Relaxed structures from a DFT study of one Cd atom on free-standing pristine monolayer 1T-HfSe2

They can include metastable forms and reference structures, such as a clean host or a free molecule. Learned potentials proposed many of the starting structures, and made any amorphous part.

A slab (CdHf16Se32), relaxed in r2SCAN+rVV10:
49
Lattice="15.019 0 0 -7.5095 13.0068 0 0 0 17" pbc="T T F"
Se 6.563 12.462 5.645
Se 0.94 2.713 5.656
Se 4.685 2.709 5.667
Se 8.444 2.705 5.667
Se 12.189 2.717 5.656
Se -0.944 5.963 5.666
Se 2.81 5.959 5.666
Se 6.566 5.964 5.668
Se 10.317 5.958 5.665
Se -2.821 9.209 5.666
Se 0.932 9.213 5.667
Se 4.685 9.199 5.657
Se 8.444 9.203 5.656
Se -4.689 12.468 5.657
Se -0.945 12.464 5.665
Se 2.801 12.468 5.657
Hf 2.8 1.619 7.227
Hf 6.565 1.627 7.221
Hf 10.318 1.619 7.226
Hf 14.075 1.629 7.191
Hf 0.93 4.881 7.218
Hf 4.682 4.868 7.221
Hf 8.44 4.878 7.222
Hf 12.193 4.871 7.218
Hf -0.951 8.126 7.225
Hf 2.811 8.131 7.22
Hf 6.558 8.125 7.228
Hf 10.319 8.131 7.219
Hf -2.826 11.384 7.219
Hf 0.928 11.375 7.22
Hf 4.684 11.383 7.192
Hf 8.437 11.371 7.191
Se 0.918 0.535 8.765
Se 4.686 0.538 8.777
Se 8.443 0.542 8.777
Se 12.21 0.531 8.765
Se -0.946 3.78 8.769
Se 2.809 3.793 8.777
Se 6.563 3.791 8.778
Se 10.322 3.793 8.777
Se -2.823 7.045 8.776
Se 0.933 7.041 8.776
Se 4.687 7.047 8.778
Se 8.442 7.043 8.777
Se -4.71 10.3 8.77
Se -0.944 10.298 8.776
Se 2.818 10.3 8.77
Se 6.566 10.312 8.766
Cd 6.559 12.462 11.355

A slab (CdHf16Se32), relaxed in r2SCAN+rVV10:
49
Lattice="15.019 0 0 -7.5095 13.0068 0 0 0 17" pbc="T T F"
Se 0.95 2.719 5.503
Se 4.694 2.713 5.524
Se 8.445 2.713 5.523
Se 12.19 2.719 5.503
Se -0.94 5.969 5.521
Se 2.817 5.964 5.524
Se 6.57 5.963 5.53
Se 10.322 5.965 5.524
Se -2.818 9.215 5.525
Se 0.938 9.214 5.525
Se 4.692 9.212 5.524
Se 8.447 9.212 5.524
Se -4.69 12.464 5.521
Se -0.94 12.467 5.524
Se 2.809 12.464 5.519
Se 6.57 12.453 5.503
Hf -0.94 1.628 7.015
Hf 2.814 1.626 7.076
Hf 6.569 1.629 7.079
Hf 10.324 1.625 7.074
Hf -2.816 4.88 7.076
Hf 0.936 4.881 7.076
Hf 4.691 4.879 7.084
Hf 8.448 4.879 7.084
Hf -0.94 8.132 7.08
Hf 2.816 8.131 7.08
Hf 6.569 8.132 7.084
Hf 10.323 8.131 7.08
Hf -6.57 11.384 7.075
Hf -2.817 11.383 7.08
Hf 0.937 11.382 7.079
Hf 4.69 11.384 7.074
Se 4.689 0.545 8.634
Se 8.45 0.545 8.633
Se 0.922 0.553 8.615
Se 12.216 0.552 8.614
Se -0.94 3.778 8.616
Se 2.811 3.793 8.634
Se 6.569 3.794 8.638
Se 10.328 3.793 8.634
Se -2.817 7.044 8.634
Se 0.937 7.044 8.634
Se 4.691 7.048 8.638
Se 8.448 7.048 8.638
Se -4.698 10.301 8.634
Se -0.94 10.299 8.636
Se 2.818 10.301 8.633
Se 6.569 10.304 8.634
Cd 14.049 1.59 11.497

A slab (CdHf16Se32), relaxed in r2SCAN+rVV10:
49
Lattice="15.019 0 0 -7.5095 13.0068 0 0 0 17" pbc="T T F"
Se -4.733 12.488 5.643
Se 0.89 2.739 5.653
Se 4.661 2.74 5.653
Se 8.405 2.732 5.663
Se 12.165 2.732 5.664
Se -0.98 5.984 5.661
Se 2.776 5.986 5.663
Se 6.532 5.984 5.661
Se 10.285 5.987 5.664
Se -2.855 9.226 5.653
Se 0.899 9.236 5.663
Se 4.652 9.236 5.663
Se 8.406 9.227 5.653
Se -0.969 12.492 5.653
Se 2.776 12.489 5.661
Se 6.521 12.492 5.653
Hf 6.527 1.648 7.224
Hf 14.043 1.647 7.225
Hf 2.776 1.652 7.189
Hf 10.285 1.651 7.217
Hf 0.898 4.9 7.215
Hf 4.653 4.901 7.215
Hf 8.409 4.9 7.217
Hf 12.161 4.9 7.217
Hf -0.98 8.153 7.215
Hf 2.775 8.153 7.221
Hf 6.531 8.153 7.216
Hf 10.285 8.156 7.224
Hf -2.855 11.403 7.189
Hf 0.898 11.405 7.215
Hf 4.654 11.404 7.215
Hf 8.406 11.403 7.189
Se 0.912 0.558 8.763
Se 4.64 0.558 8.763
Se 8.408 0.564 8.773
Se 12.163 0.564 8.774
Se -0.978 3.817 8.774
Se 2.776 3.806 8.767
Se 6.529 3.817 8.773
Se 10.286 3.817 8.774
Se -2.856 7.069 8.773
Se 0.897 7.068 8.772
Se 4.654 7.068 8.773
Se 8.407 7.069 8.774
Se -4.734 10.335 8.763
Se -0.988 10.326 8.767
Se 2.776 10.322 8.772
Se 6.54 10.326 8.767
Cd -4.731 12.487 11.357
